Relaxed crystal structures

Sc2WN4 (Fd-3m), relaxed in r2SCAN:
{"group": "Fd-3m", "origin": 2, "cell": {"a": 8.8}, "sites": [["W", "8a", 0.125, 0.125, 0.125], ["Sc", "16d", 0.5, 0.5, 0.5], ["N", "32e", 0.2487, 0.2487, 0.2487]]}

CaSc2O4 (Fd-3m), relaxed in r2SCAN:
{"group": "Fd-3m", "origin": 2, "cell": {"a": 9.068}, "sites": [["Ca", "8a", 0.125, 0.125, 0.125], ["Sc", "16d", 0.5, 0.5, 0.5], ["O", "32e", 0.2662, 0.2662, 0.2662]]}

Sc2N4Te (Fd-3m), relaxed in r2SCAN:
{"group": "Fd-3m", "origin": 2, "cell": {"a": 8.891}, "sites": [["Te", "8a", 0.125, 0.125, 0.125], ["Sc", "16d", 0.5, 0.5, 0.5], ["N", "32e", 0.2522, 0.2522, 0.2522]]}

Sc2MoN4 (Fd-3m), relaxed in r2SCAN:
{"group": "Fd-3m", "origin": 2, "cell": {"a": 8.789}, "sites": [["Mo", "8a", 0.125, 0.125, 0.125], ["Sc", "16d", 0.5, 0.5, 0.5], ["N", "32e", 0.2485, 0.2485, 0.2485]]}

MgSc2S4 (Fd-3m), relaxed in r2SCAN:
{"group": "Fd-3m", "origin": 2, "cell": {"a": 10.663}, "sites": [["Mg", "8a", 0.125, 0.125, 0.125], ["Sc", "16d", 0.5, 0.5, 0.5], ["S", "32e", 0.2577, 0.2577, 0.2577]]}

Sc2N4S (Fd-3m), relaxed in r2SCAN:
{"group": "Fd-3m", "origin": 2, "cell": {"a": 8.37}, "sites": [["S", "8a", 0.125, 0.125, 0.125], ["Sc", "16d", 0.5, 0.5, 0.5], ["N", "32e", 0.2371, 0.2371, 0.2371]]}
